Relaxed structures: amorphous Si48As22Se30

A learned potential made each cell by melting and quenching, and DFT then relaxed it at 0 K.

A cell of the glass, with its volume free (22 As, 30 Se and 48 Si atoms), relaxed in r2SCAN+rVV10:
100
Lattice="13.5075 0 0 0 13.5075 0 0 0 13.5075" pbc="T T T"
Se 8.808 3.553 0.144
Si 5.266 2.411 0.181
As 6.312 0.375 0.724
As 12.068 1.719 0.867
Se 2.233 12.209 0.934
Si 7.714 10.043 0.985
Si 6.774 4.024 1.124
As 3.221 2.475 1.426
Si 6.448 6.356 1.494
Si 3.654 8.113 1.455
As 1.334 8.407 1.519
Se 4.172 5.915 1.633
Si 10.096 2.582 1.779
Si 12.143 5.387 2.019
Se 9.698 9.596 2.069
Se 0.66 4.32 2.169
As 5.92 10.924 2.307
Si 2.77 0.345 2.44
Si 1.602 10.602 2.486
Se 9.456 0.569 2.678
Si 7.224 1.019 2.841
As 12.206 7.57 2.965
Si 4.668 9.119 3.268
Se 12.994 10.998 3.3
As 6.707 3.313 3.402
As 10.702 4.111 3.409
Si 4.322 2.777 3.541
Si 7.358 7.128 3.641
As 0.969 7.64 3.929
As 0.97 1.116 3.998
Si 8.526 9.233 3.991
Si 1.233 5.241 4.162
As 3.261 10.837 4.161
Si 4.263 0.444 4.277
Si 9.081 5.599 4.386
Si 6.937 11.004 4.425
Si 10.855 7.058 4.816
Si 13.401 12.619 4.848
Si 6.549 13.355 4.789
As 5.351 7.512 4.932
Se 3.23 4.304 4.958
Se 11.229 12.578 5.639
As 9.52 2.251 5.689
Se 10.026 8.985 5.714
Se 2.547 0.751 5.892
Si 5.844 9.606 5.962
Se 0.066 4.632 6.1
As 2.048 10.013 6.107
Si 7.46 1.262 6.55
Si 11.516 5.649 6.528
As 9.33 4.539 6.619
Se 5.8 2.822 6.809
As 1.248 12.255 6.762
Si 10.939 0.867 7.051
Si 4.057 10.112 7.34
As 2.979 6.861 7.403
Se 13.07 8.666 7.528
Se 7.437 9.791 7.648
Se 12.978 1.711 7.729
Se 4.539 12.354 7.777
Se 6.74 6.205 8.139
Si 11.889 6.952 8.475
Si 7.684 0.185 8.647
Si 6.531 11.676 8.627
Si 6.375 4.018 8.703
Si 1.232 7.544 8.72
Se 2.553 3.3 8.863
Si 3.898 8.397 8.902
As 9.985 0.232 9.116
As 10.043 2.788 9.344
As 9.965 10.415 9.431
Se 13.46 5.885 9.746
Si 13.13 0.94 9.935
Si 5.666 7.224 9.917
Si 4.459 3.838 10.021
Si 10.712 8.2 10.081
Se 13.473 12.178 10.218
Se 2.151 8.959 10.289
As 7.913 3.374 10.421
Si 1.66 2.021 10.563
Si 7.043 1.179 10.726
Se 6.045 11.184 10.781
Si 8.179 10.232 11.014
Si 11.41 2.031 11.132
Se 9.322 6.712 11.148
Si 11.616 11.039 11.069
Se 3.178 0.44 11.271
Se 4.538 5.727 11.316
Si 7.455 8.021 11.275
Si 4.903 1.96 11.392
Se 12.381 8.921 11.527
Se 1.263 3.542 12.253
Si 8.156 0.285 12.692
Si 12.528 3.381 12.701
Si 10.548 0.631 12.805
Si 8.694 11.491 12.885
Se 4.527 8.977 13.035
Se 11.896 5.53 13.243
As 11.041 11.839 13.197
Si 6.666 8.183 13.471

A cell of the glass, with its volume free (22 As, 30 Se and 48 Si atoms), relaxed in r2SCAN+rVV10:
100
Lattice="13.5998 0 0 0 13.5998 0 0 0 13.5998" pbc="T T T"
As 9.188 1.314 0.06
Si 2.435 13.447 0.108
As 13.502 5.925 0.281
Si 5.538 0.939 0.459
Si 8.269 11.649 0.725
As 0.452 12.274 0.705
Si 6.95 4.091 0.882
Se 6.976 9.713 0.874
Si 13.028 0.699 1.119
Si 12.169 7.679 1.166
Si 2.679 3.528 1.319
Si 7.535 0.241 1.529
Si 4.852 10.504 1.46
Si 8.87 3.045 1.632
As 4.162 5.501 1.615
As 10.756 0.291 1.674
As 10.57 11.431 1.651
As 3.549 1.156 1.852
Si 10.766 4.352 1.921
As 10.139 6.676 1.898
Si 0.642 4.5 2.179
As 5.647 3.92 2.852
Si 3.363 9.296 2.975
As 1.067 10.034 3.044
Se 0.243 1.357 3.13
Se 5.415 12.082 3.061
Si 12.366 3.269 3.245
As 13.1 8.189 3.304
Si 8.315 1.592 3.429
Si 3.25 6.958 3.37
Si 1.001 6.327 3.598
As 10.605 1.126 3.94
Se 6.644 7.327 4.327
Se 9.287 4.547 4.438
Si 7.02 5.116 4.458
Si 4.113 10.904 4.563
Se 2.468 12.452 5.125
Si 4.616 6.539 5.221
Si 12.497 4.188 5.417
Si 1.032 10.678 5.354
Se 12.435 11.379 5.523
Si 7.355 2.048 5.65
As 5.561 0.461 5.759
Se 0.767 5.502 5.762
Se 8.641 11.516 5.784
As 4.164 4.245 5.859
Se 10.9 7.716 5.87
Si 10.604 5.466 6.079
As 5.399 10.157 6.396
As 6.542 4.138 6.531
Si 6.606 12.144 6.658
Se 12.544 2.368 6.83
Se 8.935 1.272 7.182
Se 4.495 7.337 7.328
As 1.679 9.345 7.276
Si 12.071 10.734 7.704
Se 2.756 2.258 7.78
Si 3.101 5.469 7.809
Si 4.521 0.803 7.867
Si 10.551 2.697 7.925
Si 11.012 8.647 7.978
Si 3.681 10.429 8.029
Si 8.892 11.16 8.05
Se 9.95 4.886 8.166
As 1.186 13.149 8.393
Se 8.88 8.985 8.726
Si 0.538 10.874 8.685
Se 10.767 12.226 8.816
Se 7.065 12.158 8.935
As 3.48 12.574 9.08
Se 12.316 7.283 9.289
Se 5.887 1.861 9.365
Se 0.189 4.191 9.657
Si 3.835 2.83 9.812
Se 4.207 9.19 9.967
Se 10.76 1.9 10.076
As 4.062 5.143 10.082
Si 0.716 0.327 10.624
Si 12.984 2.228 10.567
Si 0.666 10.401 10.951
Si 1.92 4.899 11.072
Si 13.102 8.379 11.164
As 2.773 1.324 11.524
Si 2.901 10.071 11.664
Se 10.182 4.81 11.92
Si 1.124 6.899 12.049
Se 9.058 11.849 12.111
Si 13.231 12.232 12.069
Se 9.37 8.378 12.233
Se 5.623 12.913 12.371
Si 1.898 3.205 12.709
Se 5.907 2.861 12.831
Si 11.509 8.94 12.817
Si 11.155 11.286 12.929
As 13.178 2.498 12.964
Se 2.652 8.245 13.151
Si 3.871 11.661 13.223
Si 9.254 6.406 13.321
Si 11.792 4.362 13.439
Se 6.99 6.147 13.476

A cell of the glass, with its volume free (22 As, 30 Se and 48 Si atoms), relaxed in r2SCAN+rVV10:
100
Lattice="13.7269 0 0 0 13.7269 0 0 0 13.7269" pbc="T T T"
Si 0.94 0.257 0.002
Se 1.793 10.631 0.309
As 2.62 3.193 0.41
Si 3.149 0.822 0.482
As 9.589 4.748 0.86
Si 7.469 5.862 0.929
As 13.127 8.014 0.893
Si 5.775 11.9 1.157
Se 11.725 2.462 1.288
Si 13.45 10.371 1.3
Se 6.028 4.129 1.382
Se 5.053 9.767 1.579
Si 13.289 0.843 1.854
Se 7.897 12.113 1.982
Si 4.38 13.467 2.174
Si 11.537 7.843 2.601
Si 1.91 3.287 2.695
As 10.326 9.878 2.656
Si 10.03 6.055 2.776
Se 0.501 5.123 2.936
Si 7.889 7.013 2.976
Se 11.849 13.236 3.042
Se 5.988 1.111 3.11
As 3.834 6.748 3.218
Si 5.241 4.851 3.414
Si 13.273 11.481 3.417
Se 0.854 1.49 3.637
Si 8.495 9.056 3.928
As 2.386 9.551 3.883
Si 7.42 11.154 4.024
Si 3.672 3.377 4.343
Si 3.558 12.894 4.268
Si 1.944 6.041 4.478
Se 10.595 4.858 4.632
Si 11.658 10.262 4.61
Si 1.564 11.656 4.632
As 6.942 5.838 4.793
As 12.498 8.046 4.792
Si 4.485 1.247 4.899
Si 5.307 11.461 5.078
Si 4.981 7.172 5.266
Si 1.088 8.123 5.259
Si 4.199 9.41 5.55
As 8.76 12.326 5.678
Si 10.856 6.714 5.951
As 2.413 4.394 6.102
As 9.052 8.395 6.229
As 6.277 1.28 6.465
Si 10.218 10.542 6.452
Si 6.58 12.605 6.714
As 0.595 11.73 6.82
Si 4.07 5.817 7.058
Si 1.078 9.378 7.249
As 2.796 0.931 7.548
Se 5.969 4.519 7.615
Se 12.695 1.108 7.756
As 3.359 9.519 7.787
Se 9.535 4.345 8.035
Si 11.415 5.682 8.014
As 2.592 12.447 8.117
Se 13.414 4.608 8.203
As 9.032 0.746 8.465
As 5.025 1.115 8.585
Si 11.009 11.24 8.591
Si 3.367 7.352 8.739
Si 11.168 13.58 8.925
As 5.893 12.446 9
Si 0.046 8.453 9.146
Se 11.56 7.546 9.316
Si 13.002 2.687 9.41
Si 5.59 3.381 9.543
Se 5.528 7.694 9.576
Se 8.956 10.796 9.572
Si 9.299 2.755 9.715
Si 8.015 12.909 10.017
As 1.59 7.162 10.244
As 12.556 10.262 10.22
Se 1.325 2.29 10.45
Se 0.662 11.815 10.473
Se 7.362 3.065 10.946
Se 4.093 4.409 10.941
Si 11.262 2.389 11.004
Se 11.424 0.117 11.209
Se 9.197 6.126 11.238
Si 5.319 6.338 11.361
Se 4.427 10.819 11.721
Se 4.468 0.693 12.328
As 7.981 13.071 12.289
Se 12.705 5.356 12.527
Si 7.341 6.674 12.473
Se 7.461 8.962 12.553
Si 5.791 12.5 12.623
Si 0.79 2.315 12.705
Si 0.425 11.967 12.749
Si 12.369 3.147 12.927
Si 10.627 6.163 13.011
Se 4.015 7.274 13.023
Si 5.25 9.202 13.097
Se 11.089 8.371 13.305
Se 12.068 11.495 13.56

A cell of the glass, with its volume free (22 As, 30 Se and 48 Si atoms), relaxed in r2SCAN+rVV10:
100
Lattice="13.6272 0 0 0 13.6272 0 0 0 13.6272" pbc="T T T"
Si 9.061 8.797 0.147
Se 13.006 11.042 0.287
Se 1.809 0.569 0.856
Se 4.078 6.235 1.013
Se 10.127 6.969 0.974
Si 1.448 10.319 1.102
Si 1.779 6.301 1.155
Se 9.003 10.64 1.477
Se 5.063 10.525 1.774
Si 8.419 3.765 1.909
Si 4.919 12.827 1.942
Se 7.116 13.467 1.976
Se 11.515 0.19 2.121
Si 1.463 8.343 2.284
Si 1.56 12.274 2.285
Se 10.652 3.734 2.485
As 7.161 5.699 2.586
Se 1.578 4.798 2.928
Si 7.383 1.906 2.971
Si 10.222 7.661 3.167
Si 3.624 5.868 3.257
Si 13.079 12.571 3.269
Se 5.204 2.446 3.417
Si 10.086 9.988 3.382
Si 10.824 1.773 3.683
Si 3.321 12.843 3.726
Si 5.527 4.649 3.947
Si 3.139 8.097 3.924
Si 4.951 9.677 3.938
Se 12.122 6.691 3.976
Si 13.555 8.494 3.973
Si 12.283 10.5 3.971
Si 8.287 6.986 4.26
Se 8.805 1.44 4.737
Se 2.34 0.963 4.889
Si 7.034 8.947 4.931
As 8.496 10.883 4.914
Si 0.125 0.17 5.136
Se 12.445 2.08 5.31
Se 4.187 11.409 5.295
Se 1.517 8.325 5.644
Se 6.406 4.847 6.027
Se 9.407 6.29 6.159
Si 12.157 10.592 6.286
Si 9.946 11.06 6.823
Se 3.114 4.23 6.89
As 6.101 8.283 7.037
As 0.118 12.248 6.977
As 12.362 8.423 7.095
Se 6.138 1.355 7.273
Si 5.199 3.465 7.363
Se 9.913 13.316 7.377
Si 8.236 7.497 7.712
Se 13.581 5 7.883
Se 9.428 3.099 8.328
As 6.848 10.295 8.346
Si 12.035 13.219 8.275
Si 9.189 9.506 8.382
Si 1.694 3.682 8.63
As 1.557 1.292 8.689
As 3.372 9.985 8.723
Si 7.378 2.272 9.037
Si 13.605 8.886 8.971
As 12.761 1.707 9.17
Se 2.086 8.047 9.391
Se 5.847 3.951 9.49
Si 10.003 4.747 9.837
Si 12.358 5.282 9.836
Si 8.633 6.671 9.926
As 2.382 11.934 9.945
Si 5.378 9.629 10.071
Si 0.248 10.849 10.22
As 11.769 11.928 10.249
Si 10.125 8.476 10.257
Si 12.289 7.589 10.388
As 5.657 13.276 10.424
As 8.011 0.496 10.519
Se 5.012 7.39 10.629
As 2.363 4.044 10.887
Si 2.351 1.654 10.971
Si 12.334 0.427 11.156
Si 6.972 6.706 11.619
Si 0.097 4.402 11.653
As 5.767 11.223 11.846
As 4.542 1.283 11.98
As 10.33 4.374 12.111
Se 10.001 9.904 12.053
Si 3.397 11.45 12.078
Si 10.949 2.053 12.255
Si 0.353 9.744 12.259
Si 0.58 1.066 12.442
As 1.058 6.385 12.531
Se 6.385 4.645 12.559
As 12.731 7.802 12.725
As 8.678 1.255 12.855
As 2.634 9.415 12.923
Si 8.337 3.625 13.156
Se 6.91 8.268 13.308
As 12.976 2.858 13.391
Si 3.752 13.27 13.511

A cell of the glass, with its volume free (22 As, 30 Se and 48 Si atoms), relaxed in r2SCAN+rVV10:
100
Lattice="13.6919 0 0 0 13.6919 0 0 0 13.6919" pbc="T T T"
Si 2.551 7.029 0.063
Se 6.087 3.217 0.254
As 12.669 8.371 0.445
Se 10.201 13.569 0.378
Si 7.909 13.483 0.468
Si 2.472 10.001 0.791
Se 9.681 10.083 1.002
Si 10.124 5.417 1.12
Se 4.584 6.893 1.139
Se 8.001 6.271 1.234
Si 7.66 11.208 1.159
Si 4.194 13.456 1.17
Si 4.67 9.185 1.297
As 1.177 8.168 1.619
Si 7.012 1.675 1.678
Si 0.51 13.19 1.723
Si 2.505 12.033 1.936
Si 11.896 6.721 2.009
As 10.389 3.209 2.099
Se 12.619 11.789 2.609
Se 0.781 1.443 2.906
As 5.111 1.036 2.955
Si 9.717 9.106 3.108
Se 8.321 2.705 3.219
Si 8.441 7.159 3.283
Se 13.023 5.227 3.392
Si 6.972 11.215 3.38
As 5.181 9.675 3.593
As 11.896 8.41 3.678
As 2.377 11.21 4.172
As 6.708 13.387 4.275
Si 6.619 8.004 4.444
As 9.018 10.826 4.548
Si 0.13 11.899 4.561
Se 9.366 5.706 4.842
Si 11.582 6.366 4.824
Si 0.313 0.507 4.975
Se 5.441 6.23 5.239
Se 1.989 7.819 5.202
Se 12.272 1.846 5.562
Si 7.744 9.438 5.96
As 12.895 10.252 6.015
Si 3.162 12.463 6.032
Si 5.468 12.826 6.227
Si 3.845 7.348 6.421
Se 2.038 0.747 6.485
Se 6.326 2.841 6.559
Se 12.736 5.877 6.731
Si 1.252 9.331 6.774
As 9.626 13.208 6.938
Si 6.274 10.812 7.164
Si 11.559 0.888 7.519
Se 8.916 8.273 7.526
Si 4.523 9.296 7.627
Si 6.064 0.905 7.742
Se 3.175 5.666 7.837
As 2.687 10.883 7.819
Si 12.632 11.259 8.112
As 6.841 4.239 8.504
Si 10.442 11.656 8.534
Se 0.958 8.176 8.749
Si 8.041 13.647 8.697
As 10.026 4.532 8.784
Si 11.902 5.97 8.908
As 13.151 13.431 8.898
Si 5.062 5.875 9.082
Si 8.937 9.993 9.057
Si 11.101 2.445 9.192
Se 4.366 1.352 9.271
Se 5.538 8.15 9.377
As 7.033 11.438 9.364
As 0.214 4.839 9.668
Si 13.151 9.644 9.719
Si 9.609 0.958 10.198
Si 5.638 3.02 10.214
Si 11.571 8.001 10.222
As 11.19 12.842 10.505
Se 1.374 1.901 10.707
Si 12.931 2.923 10.738
Se 9.546 8.87 10.972
Si 9.275 4.647 11.072
As 4.935 5.058 11.313
Se 7.353 5.963 11.327
Se 2.944 12.057 11.381
Si 0.798 6.242 11.547
As 2.627 7.909 11.556
Si 8.954 2.462 11.837
As 13.243 10.453 11.913
Si 6.735 2.085 12.062
Si 1.767 0.2 12.24
Si 12.43 7.049 12.187
Si 1.839 10.148 12.226
Se 6.552 13.491 12.279
Si 10.973 5.228 12.626
As 12.349 3.258 13.03
Se 1.758 4.955 13.219
Se 13.467 13.46 13.257
Se 6.12 10.175 13.485
Se 3.136 1.4 13.642
Si 10.315 2.15 13.667

A cell of the glass, with its volume free (22 As, 30 Se and 48 Si atoms), relaxed in r2SCAN+rVV10:
100
Lattice="13.5876 0 0 0 13.5876 0 0 0 13.5876" pbc="T T T"
Se 8.099 10.363 0.058
Si 7.942 12.677 0.202
Se 2.217 10.81 0.382
As 7.963 3.107 0.593
As 2.399 6.163 0.817
Si 4.253 7.766 0.773
Si 10.824 6.487 0.887
As 0.932 3.395 0.968
Si 0.487 7.613 1.017
Si 10.009 13.383 1.015
Si 12.507 2.056 1.252
Si 10.032 10.057 1.286
As 11.654 11.716 1.313
Si 6.276 4.564 1.515
As 6.151 13.557 1.501
Se 8.693 6.868 1.598
Se 4.375 3.332 1.837
Si 1.269 9.632 2.171
Se 12.611 6.326 2.311
Se 5.449 9.107 2.293
Se 0.03 0.467 2.629
As 10.841 3.011 2.766
Si 9.686 0.923 3.017
Si 1.25 2.369 3.119
Se 3.554 12.966 3.333
Si 7.351 0.921 3.361
As 10.604 9.078 3.409
Se 7.797 11.254 3.46
Si 11.534 11.275 3.645
As 6.814 5.143 3.721
Si 2.373 8.64 4.014
Se 2.715 6.331 4.076
Si 0.192 10.907 4.198
Si 2.994 1.33 4.391
Si 4.49 9.58 4.377
Si 6.82 2.91 4.454
Se 0.382 3.848 4.695
Si 10.539 13.14 4.716
Si 11.946 2.769 4.849
Si 8.834 9.72 4.791
Si 4.842 6.06 4.89
As 7.541 7.795 4.867
Si 6.993 12.777 5.011
Si 4.72 11.931 5.075
Se 0.589 8.968 5.426
As 4.821 2.439 5.625
Si 0.365 12.695 5.918
Si 12.148 0.68 5.955
As 5.414 8.11 6.01
Se 10.468 6.204 6.23
Si 2.232 0.386 6.339
Si 10.39 3.895 6.268
As 8.226 2.872 6.37
Si 8.976 12.639 6.383
Si 4.91 4.602 6.715
Si 8.296 6.724 6.824
Se 9.684 10.454 6.762
As 5.604 0.738 7.325
As 3.865 12.532 7.266
As 7.177 4.687 7.689
As 1.319 1.916 7.815
Se 0.167 11.765 8.029
Si 11.331 1.081 8.193
Se 3.243 5.006 8.183
Se 10.942 3.38 8.405
Se 6.662 10.226 8.4
Se 9.298 13.515 8.476
Si 7.945 8.292 8.655
Se 3.226 8.627 9.04
Si 3.032 2.875 9.155
Si 1.005 0.036 9.304
Se 5.202 2.043 9.299
Se 9.759 9.031 9.867
Si 5.284 9.136 9.862
Se 6.454 7.14 10.001
Si 12.651 0.9 10.255
Se 2.743 13.141 10.54
Se 13.253 3.166 10.754
Se 0.342 8.925 10.809
Si 2.408 7.937 11.087
Si 1.869 3.392 11.206
As 11.703 6.066 11.217
Se 10.303 1.792 11.336
Si 9.766 7.551 11.585
Se 5.129 10.442 11.721
Se 7.142 0.014 11.823
As 4.807 4.816 11.831
Si 2.553 5.654 11.986
Se 12.761 13.035 12.075
As 8.649 4.381 12.185
Si 12.995 7.741 12.487
Si 3.476 9.247 12.783
As 2.2 1.77 12.924
Si 8.032 6.546 12.933
As 10.956 4.597 13.045
Si 11.33 0.907 13.086
Si 4.336 2.817 13.186
Si 6.339 1.551 13.343
As 10.976 8.565 13.297
Si 5.794 6.204 13.5
